Relaxed crystal structures

HfSnO4 (Cmmm), relaxed in r2SCANh:
{"group": "Cmmm", "cell": {"a": 6.759, "b": 6.811, "c": 3.195}, "sites": [["Hf", "2a", 0, 0, 0], ["Sn", "2c", 0.5, 0, 0.5], ["O", "4h", 0.196, 0, 0.5], ["O", "4i", 0, 0.3067, 0]]}
